Relaxed surfaces of CoRhGe2 (P21/m)

Miller indices refer to the conventional cell with roughly a = 5.6 Å, b = 3.2 Å, c = 6.3 Å, beta = 90.3°. A slab's termination, or an adsorbate's site, needn't be the most stable one. Unless it was free, the lattice is the bulk crystal's, which may come from another functional.

A (011) slab (12 Co, 24 Ge and 12 Rh atoms), relaxed in RPBE:
48
Lattice="7.1861 0 0 -0.0266 11.2463 0 0 0 22.0297" pbc="T T F"
Ge 4.475 0.969 7.346
Ge 4.462 6.593 7.346
Ge 0.912 1.635 7.45
Ge 0.899 7.258 7.45
Rh 5.992 2.805 7.958
Rh 5.979 8.429 7.958
Co 2.453 5.611 8.091
Co 2.44 11.234 8.091
Co 6.517 0.07 8.21
Co 6.503 5.694 8.21
Rh 2.959 2.736 8.298
Rh 2.946 8.36 8.298
Ge 0.844 4.038 8.857
Ge 0.83 9.661 8.857
Ge 4.522 4.537 9.02
Ge 4.509 10.16 9.02
Ge 2.9 1.04 10.143
Ge 6.392 1.602 10.096
Ge 2.886 6.663 10.143
Ge 6.379 7.225 10.096
Co 0.802 5.607 10.835
Co 0.789 11.23 10.835
Rh 1.28 2.797 11.012
Rh 4.399 2.822 11.017
Rh 1.267 8.42 11.012
Rh 4.386 8.446 11.017
Co 4.877 0.013 11.195
Co 4.864 5.636 11.195
Ge 6.473 4.018 11.934
Ge 2.779 4.58 11.887
Ge 6.46 9.641 11.934
Ge 2.766 10.203 11.887
Ge 1.157 1.083 13.009
Ge 1.144 6.706 13.009
Ge 4.835 1.582 13.173
Ge 4.822 7.205 13.173
Rh 2.72 2.883 13.732
Rh 2.707 8.506 13.732
Co 6.348 5.549 13.82
Co 6.335 11.172 13.82
Co 3.226 0.009 13.938
Co 3.212 5.632 13.938
Rh 6.873 2.814 14.072
Rh 6.86 8.437 14.072
Ge 4.767 3.985 14.579
Ge 4.754 9.608 14.579
Ge 1.204 4.65 14.683
Ge 1.191 10.273 14.683

A (011) slab with H added as an adsorbate (12 Co, 24 Ge, 1 H and 12 Rh atoms), relaxed in RPBE with the first 28 atoms held:
49
Lattice="7.1861 0 0 -0.0266 11.2463 0 0 0 22.0297" pbc="T T F"
Ge 4.475 0.969 6.096
Ge 4.462 6.593 6.096
Ge 0.912 1.635 6.2
Ge 0.899 7.258 6.2
Rh 5.992 2.805 6.708
Rh 5.979 8.429 6.708
Co 2.453 5.611 6.841
Co 2.44 11.234 6.841
Co 6.517 0.07 6.96
Rh 2.959 2.736 7.048
Co 6.503 5.694 6.96
Rh 2.946 8.36 7.048
Ge 0.844 4.038 7.607
Ge 0.83 9.661 7.607
Ge 4.522 4.537 7.77
Ge 4.509 10.16 7.77
Ge 6.392 1.602 8.846
Ge 6.379 7.225 8.846
Ge 2.9 1.04 8.893
Ge 2.886 6.663 8.893
Co 0.802 5.607 9.585
Co 0.789 11.23 9.585
Rh 1.28 2.797 9.762
Rh 4.399 2.822 9.767
Rh 1.267 8.42 9.762
Rh 4.386 8.446 9.767
Co 4.877 0.013 9.945
Co 4.864 5.636 9.945
Ge 2.781 4.572 10.64
Ge 2.765 10.204 10.642
Ge 6.473 4.018 10.68
Ge 6.456 9.62 10.686
Ge 1.149 6.71 11.723
Ge 1.143 1.087 11.765
Ge 4.832 1.576 11.922
Ge 4.779 7.207 11.886
Rh 2.725 2.877 12.494
Rh 2.684 8.505 12.498
Co 6.317 11.132 12.551
Co 3.208 0.007 12.698
Co 3.192 5.635 12.695
Co 6.359 5.64 12.703
Rh 6.864 2.846 12.822
Rh 6.818 8.377 12.931
Ge 4.764 4.004 13.338
Ge 1.215 4.634 13.439
Ge 4.725 9.603 13.358
Ge 1.162 10.257 13.429
H 6.591 6.808 13.815

A (011) slab with H added as an adsorbate (12 Co, 24 Ge, 1 H and 12 Rh atoms), relaxed in RPBE with the first 28 atoms held:
49
Lattice="7.1861 0 0 -0.0266 11.2463 0 0 0 22.0297" pbc="T T F"
Ge 4.475 0.969 6.096
Ge 4.462 6.593 6.096
Ge 0.912 1.635 6.2
Ge 0.899 7.258 6.2
Rh 5.992 2.805 6.708
Rh 5.979 8.429 6.708
Co 2.453 5.611 6.841
Co 2.44 11.234 6.841
Co 6.517 0.07 6.96
Rh 2.959 2.736 7.048
Co 6.503 5.694 6.96
Rh 2.946 8.36 7.048
Ge 0.844 4.038 7.607
Ge 0.83 9.661 7.607
Ge 4.522 4.537 7.77
Ge 4.509 10.16 7.77
Ge 6.392 1.602 8.846
Ge 6.379 7.225 8.846
Ge 2.9 1.04 8.893
Ge 2.886 6.663 8.893
Co 0.802 5.607 9.585
Co 0.789 11.23 9.585
Rh 1.28 2.797 9.762
Rh 4.399 2.822 9.767
Rh 1.267 8.42 9.762
Rh 4.386 8.446 9.767
Co 4.877 0.013 9.945
Co 4.864 5.636 9.945
Ge 2.782 4.574 10.631
Ge 2.768 10.191 10.629
Ge 6.475 4.015 10.667
Ge 6.459 9.64 10.663
Ge 1.187 1.023 11.815
Ge 1.176 6.714 11.759
Ge 4.857 1.584 11.911
Ge 4.827 7.216 11.937
Rh 2.737 2.872 12.468
Co 6.364 5.552 12.541
Rh 2.728 8.531 12.486
Co 6.328 11.153 12.509
Co 3.267 0 12.632
Co 3.23 5.624 12.68
Rh 6.899 2.808 12.791
Rh 6.89 8.448 12.774
Ge 4.79 3.976 13.31
Ge 1.219 4.641 13.411
Ge 4.78 9.611 13.367
Ge 1.209 10.264 13.608
H 1.258 10.63 15.135

A (011) slab with S added as an adsorbate (12 Co, 24 Ge, 12 Rh and 1 S atoms), relaxed in RPBE with the first 28 atoms held:
49
Lattice="7.1861 0 0 -0.0266 11.2463 0 0 0 22.0297" pbc="T T F"
Ge 4.475 0.969 6.096
Ge 4.462 6.593 6.096
Ge 0.912 1.635 6.2
Ge 0.899 7.258 6.2
Rh 5.992 2.805 6.708
Rh 5.979 8.429 6.708
Co 2.453 5.611 6.841
Co 2.44 11.234 6.841
Co 6.517 0.07 6.96
Rh 2.959 2.736 7.048
Co 6.503 5.694 6.96
Rh 2.946 8.36 7.048
Ge 0.844 4.038 7.607
Ge 0.83 9.661 7.607
Ge 4.522 4.537 7.77
Ge 4.509 10.16 7.77
Ge 6.392 1.602 8.846
Ge 6.379 7.225 8.846
Ge 2.9 1.04 8.893
Ge 2.886 6.663 8.893
Co 0.802 5.607 9.585
Co 0.789 11.23 9.585
Rh 1.28 2.797 9.762
Rh 4.399 2.822 9.767
Rh 1.267 8.42 9.762
Rh 4.386 8.446 9.767
Co 4.877 0.013 9.945
Co 4.864 5.636 9.945
Ge 2.783 4.551 10.649
Ge 6.475 4.021 10.695
Ge 6.457 9.592 10.714
Ge 2.766 10.204 10.653
Ge 1.157 6.704 11.697
Ge 1.139 1.094 11.775
Ge 4.826 1.591 11.933
Ge 4.76 7.244 11.872
Rh 2.715 2.877 12.533
Rh 2.699 8.505 12.51
Co 6.299 11.114 12.534
Co 6.257 5.641 12.603
Co 3.193 5.641 12.665
Co 3.191 11.239 12.719
Rh 6.892 2.868 12.829
Rh 6.866 8.329 13.079
Ge 4.748 3.971 13.34
Ge 4.737 9.591 13.401
Ge 1.159 10.258 13.437
Ge 1.198 4.722 13.558
S 6.995 6.462 14.536

A (011) slab with S added as an adsorbate (12 Co, 24 Ge, 12 Rh and 1 S atoms), relaxed in RPBE with the first 28 atoms held:
49
Lattice="7.1861 0 0 -0.0266 11.2463 0 0 0 22.0297" pbc="T T F"
Ge 4.475 0.969 6.096
Ge 4.462 6.593 6.096
Ge 0.912 1.635 6.2
Ge 0.899 7.258 6.2
Rh 5.992 2.805 6.708
Rh 5.979 8.429 6.708
Co 2.453 5.611 6.841
Co 2.44 11.234 6.841
Co 6.517 0.07 6.96
Rh 2.959 2.736 7.048
Co 6.503 5.694 6.96
Rh 2.946 8.36 7.048
Ge 0.844 4.038 7.607
Ge 0.83 9.661 7.607
Ge 4.522 4.537 7.77
Ge 4.509 10.16 7.77
Ge 6.392 1.602 8.846
Ge 6.379 7.225 8.846
Ge 2.9 1.04 8.893
Ge 2.886 6.663 8.893
Co 0.802 5.607 9.585
Co 0.789 11.23 9.585
Rh 1.28 2.797 9.762
Rh 4.399 2.822 9.767
Rh 1.267 8.42 9.762
Rh 4.386 8.446 9.767
Co 4.877 0.013 9.945
Co 4.864 5.636 9.945
Ge 2.769 10.198 10.632
Ge 6.462 4.016 10.725
Ge 2.785 4.578 10.679
Ge 6.466 9.635 10.666
Ge 1.213 1.084 11.746
Ge 1.194 6.659 11.792
Ge 4.898 1.568 11.856
Ge 4.854 7.208 11.851
Rh 2.805 2.858 12.498
Rh 2.745 8.507 12.481
Co 6.379 11.167 12.541
Co 3.268 0.018 12.674
Co 6.352 5.555 12.685
Rh 6.907 2.792 12.813
Co 3.294 5.605 12.791
Rh 6.888 8.43 12.797
Ge 4.793 9.603 13.306
Ge 1.225 10.26 13.413
Ge 1.267 4.574 13.49
Ge 4.77 3.541 13.839
S 4.861 5.749 14.403
